Relaxed structures: P-3m1 ZrSe2(0001) on I41/amd HfSiO4(100)

6 cells of ZrSe2(0001) on 2 of HfSiO4(100), with [1-100] along [010]; the film is strained by +4.7% and −0.3% in the plane and −1.1% along its normal. The learned potential PET-MAD placed the film on the substrate, for up to three pairs of terminations. DFT then relaxed up to 6 Å on each side of the interface, with the rest of the substrate held and the rest of the film rigid, and the same atoms of each slab alone.

The interface (24 Hf, 96 O, 48 Se, 24 Si and 24 Zr atoms), relaxed in r2SCAN+rVV10:
216
Lattice="0 6.557 0 -11.925 0 0 0 0 56" pbc="T T F"
O -6.214 0.001 6.696
O -0.252 0.001 6.696
O -7.203 3.277 6.696
O -1.241 3.277 6.696
O -8.563 1.182 7.749
O -2.6 1.182 7.749
O -10.816 2.094 7.747
O -4.853 2.094 7.747
O -10.817 4.462 7.747
O -4.854 4.462 7.747
O -8.564 5.371 7.747
O -2.601 5.371 7.747
Si -5.999 3.277 7.752
Si -0.037 3.277 7.752
Si -7.418 6.555 7.753
Si -1.455 6.555 7.753
Hf -8.875 3.277 7.93
Hf -2.912 3.277 7.93
Hf -10.506 6.556 7.93
Hf -4.543 6.556 7.93
O -6.978 3.279 9.102
O -1.015 3.279 9.102
O -6.438 6.555 9.101
O -0.475 6.555 9.101
O -9.338 3.279 9.949
O -3.375 3.279 9.949
O -10.043 6.555 9.95
O -4.08 6.555 9.95
Hf -5.984 0 11.153
Hf -0.022 0 11.153
O -7.882 1.214 11.164
O -1.919 1.214 11.164
O -11.498 2.063 11.165
O -5.535 2.063 11.165
Si -10.425 3.277 11.162
Hf -7.432 3.279 11.153
Si -4.463 3.277 11.162
Hf -1.469 3.279 11.153
O -11.497 4.492 11.166
O -5.534 4.492 11.166
O -7.881 5.342 11.165
O -1.919 5.342 11.165
Si -8.953 6.556 11.161
Si -2.991 6.556 11.161
O -10.021 0 12.376
O -4.058 0 12.376
O -9.358 3.279 12.376
O -3.395 3.279 12.376
O -6.376 0 13.228
O -0.414 0 13.228
O -7.039 3.279 13.228
O -1.077 3.279 13.228
Hf -10.434 0 14.442
Si -7.453 0 14.442
Hf -4.472 0 14.442
Si -1.491 0 14.442
O -8.53 1.213 14.442
O -2.567 1.213 14.442
O -10.848 2.065 14.442
O -4.886 2.065 14.442
Hf -8.944 3.279 14.442
Si -5.963 3.279 14.442
Hf -2.981 3.279 14.442
Si 0 3.279 14.442
O -10.848 4.492 14.442
O -4.886 4.492 14.442
O -8.53 5.344 14.442
O -2.567 5.344 14.442
O -6.376 0 15.655
O -0.414 0 15.655
O -7.039 3.279 15.655
O -1.077 3.279 15.655
O -10.021 0 16.507
O -4.058 0 16.507
O -9.358 3.279 16.507
O -3.395 3.279 16.507
Si -8.944 0 17.72
Hf -5.963 0 17.72
Si -2.981 0 17.72
Hf 0 0 17.72
O -7.867 1.213 17.72
O -1.904 1.213 17.72
O -11.511 2.065 17.72
O -5.549 2.065 17.72
Si -10.434 3.279 17.72
Hf -7.453 3.279 17.72
Si -4.472 3.279 17.72
Hf -1.491 3.279 17.72
O -11.511 4.492 17.72
O -5.549 4.492 17.72
O -7.867 5.344 17.72
O -1.904 5.344 17.72
O -10.021 0 18.933
O -4.058 0 18.933
O -9.358 3.279 18.933
O -3.395 3.279 18.933
O -6.376 0 19.785
O -0.414 0 19.785
O -7.039 3.279 19.785
O -1.077 3.279 19.785
Hf -10.415 0 21.003
Si -7.444 0 21
Hf -4.452 0 21.004
Si -1.482 0 20.999
O -8.515 1.216 20.999
O -2.554 1.216 20.999
O -10.862 2.062 20.999
O -4.9 2.062 21
Hf -8.963 3.279 21.003
Si -5.971 3.279 20.999
Hf -3.001 3.278 21.004
Si -0.009 3.278 21
O -10.863 4.495 20.999
O -4.899 4.494 20.999
O -8.516 5.341 20.999
O -2.553 5.341 21
O -0.392 0.002 22.213
O -7.061 3.28 22.213
O -1.099 3.276 22.214
O -6.354 6.555 22.214
O -3.999 0.002 23.055
O -9.416 3.276 23.052
O -3.454 3.281 23.054
O -9.961 6.555 23.052
Hf -5.908 0.006 24.238
Hf -7.507 3.272 24.236
Hf -1.545 3.284 24.238
Hf -11.871 6.55 24.236
Si -3.016 0.008 24.393
O -7.834 1.176 24.386
O -1.871 1.19 24.405
O -11.545 2.088 24.405
O -5.581 2.102 24.387
Si -10.4 3.27 24.389
Si -4.437 3.287 24.393
O -11.544 4.455 24.384
O -5.582 4.468 24.407
O -7.833 5.366 24.402
O -1.871 5.38 24.389
Si -8.978 6.548 24.389
O -9.195 3.255 25.449
O -10.183 6.532 25.449
O -4.221 0.024 25.453
O -3.231 3.3 25.452
Se -10.675 1.636 28.019
Se -6.685 1.611 27.961
Se -2.704 1.6 28.019
Se -8.663 4.914 28.018
Se -4.709 4.879 28.02
Se -0.729 4.889 27.961
Zr -8.687 2.695 29.517
Zr -4.689 2.673 29.521
Zr -0.728 2.669 29.535
Zr -6.684 5.948 29.536
Zr -10.652 5.973 29.516
Zr -2.724 5.951 29.522
Se -8.673 0.493 31.049
Se -0.724 0.458 31.05
Se -6.689 3.736 31.05
Se -10.665 3.772 31.049
Se -4.703 0.475 31.057
Se -2.71 3.752 31.056
Se -10.664 1.516 34.1
Se -6.689 1.516 34.1
Se -2.714 1.516 34.1
Se -8.677 4.794 34.1
Se -4.702 4.794 34.1
Se -0.727 4.794 34.1
Zr -8.675 2.592 35.631
Zr -4.7 2.592 35.631
Zr -0.725 2.592 35.631
Zr -10.663 5.87 35.631
Zr -6.688 5.87 35.631
Zr -2.713 5.87 35.631
Se -8.676 0.388 37.162
Se -4.701 0.388 37.162
Se -0.726 0.388 37.162
Se -10.664 3.667 37.162
Se -6.689 3.667 37.162
Se -2.714 3.667 37.162
Se -10.664 1.516 40.224
Se -6.689 1.516 40.224
Se -2.714 1.516 40.224
Se -8.677 4.794 40.224
Se -4.702 4.794 40.224
Se -0.727 4.794 40.224
Zr -8.675 2.592 41.755
Zr -4.7 2.592 41.755
Zr -0.725 2.592 41.755
Zr -10.663 5.87 41.755
Zr -6.688 5.87 41.755
Zr -2.713 5.87 41.755
Se -8.676 0.388 43.285
Se -4.701 0.388 43.285
Se -0.726 0.388 43.285
Se -10.664 3.667 43.285
Se -6.689 3.667 43.285
Se -2.714 3.667 43.285
Se -10.668 1.464 46.304
Se -6.693 1.464 46.304
Se -2.718 1.464 46.304
Se -8.681 4.742 46.304
Se -4.706 4.742 46.304
Se -0.731 4.742 46.304
Zr -8.683 2.523 47.821
Zr -4.708 2.523 47.821
Zr -0.733 2.523 47.821
Zr -10.67 5.801 47.821
Zr -6.695 5.801 47.821
Zr -2.72 5.801 47.821
Se -8.677 0.32 49.343
Se -4.702 0.32 49.343
Se -0.727 0.32 49.343
Se -10.665 3.599 49.343
Se -6.69 3.599 49.343
Se -2.715 3.599 49.343

The strained slab of P-3m1 ZrSe2(0001) alone (48 Se and 24 Zr atoms), relaxed in r2SCAN+rVV10:
72
Lattice="0 6.557 0 -11.925 0 0 0 0 34.56" pbc="T T F"
Se -10.658 1.618 6.629
Se -6.682 1.618 6.629
Se -2.708 1.618 6.629
Se -8.67 4.896 6.629
Se -4.695 4.896 6.629
Se -0.72 4.896 6.629
Zr -8.668 2.685 8.151
Zr -4.693 2.685 8.151
Zr -0.718 2.685 8.151
Zr -10.656 5.963 8.151
Zr -6.681 5.963 8.151
Zr -2.706 5.963 8.151
Se -8.669 0.478 9.672
Se -4.694 0.478 9.672
Se -0.719 0.478 9.672
Se -10.656 3.756 9.672
Se -6.681 3.756 9.672
Se -2.706 3.756 9.672
Se -10.649 1.532 12.688
Se -6.674 1.532 12.688
Se -2.699 1.532 12.688
Se -8.662 4.811 12.688
Se -4.687 4.811 12.688
Se -0.712 4.811 12.688
Zr -8.66 2.608 14.219
Zr -4.685 2.608 14.219
Zr -0.71 2.608 14.219
Zr -10.648 5.887 14.219
Zr -6.673 5.887 14.219
Zr -2.698 5.887 14.219
Se -8.661 0.405 15.749
Se -4.686 0.405 15.749
Se -0.711 0.405 15.749
Se -10.649 3.683 15.749
Se -6.674 3.683 15.749
Se -2.699 3.683 15.749
Se -10.649 1.532 18.812
Se -6.674 1.532 18.812
Se -2.699 1.532 18.812
Se -8.662 4.811 18.812
Se -4.687 4.811 18.812
Se -0.712 4.811 18.812
Zr -8.66 2.608 20.343
Zr -4.685 2.608 20.343
Zr -0.71 2.608 20.343
Zr -10.648 5.887 20.343
Zr -6.673 5.887 20.343
Zr -2.698 5.887 20.343
Se -8.661 0.405 21.873
Se -4.686 0.405 21.873
Se -0.711 0.405 21.873
Se -10.649 3.683 21.873
Se -6.674 3.683 21.873
Se -2.699 3.683 21.873
Se -10.653 1.48 24.892
Se -6.678 1.48 24.892
Se -2.703 1.48 24.892
Se -8.666 4.759 24.892
Se -4.691 4.759 24.892
Se -0.716 4.759 24.892
Zr -8.668 2.54 26.409
Zr -4.693 2.54 26.409
Zr -0.718 2.54 26.409
Zr -10.655 5.818 26.409
Zr -6.681 5.818 26.409
Zr -2.705 5.818 26.409
Se -8.662 0.337 27.931
Se -4.687 0.337 27.931
Se -0.712 0.337 27.931
Se -10.65 3.615 27.931
Se -6.675 3.615 27.931
Se -2.7 3.615 27.931
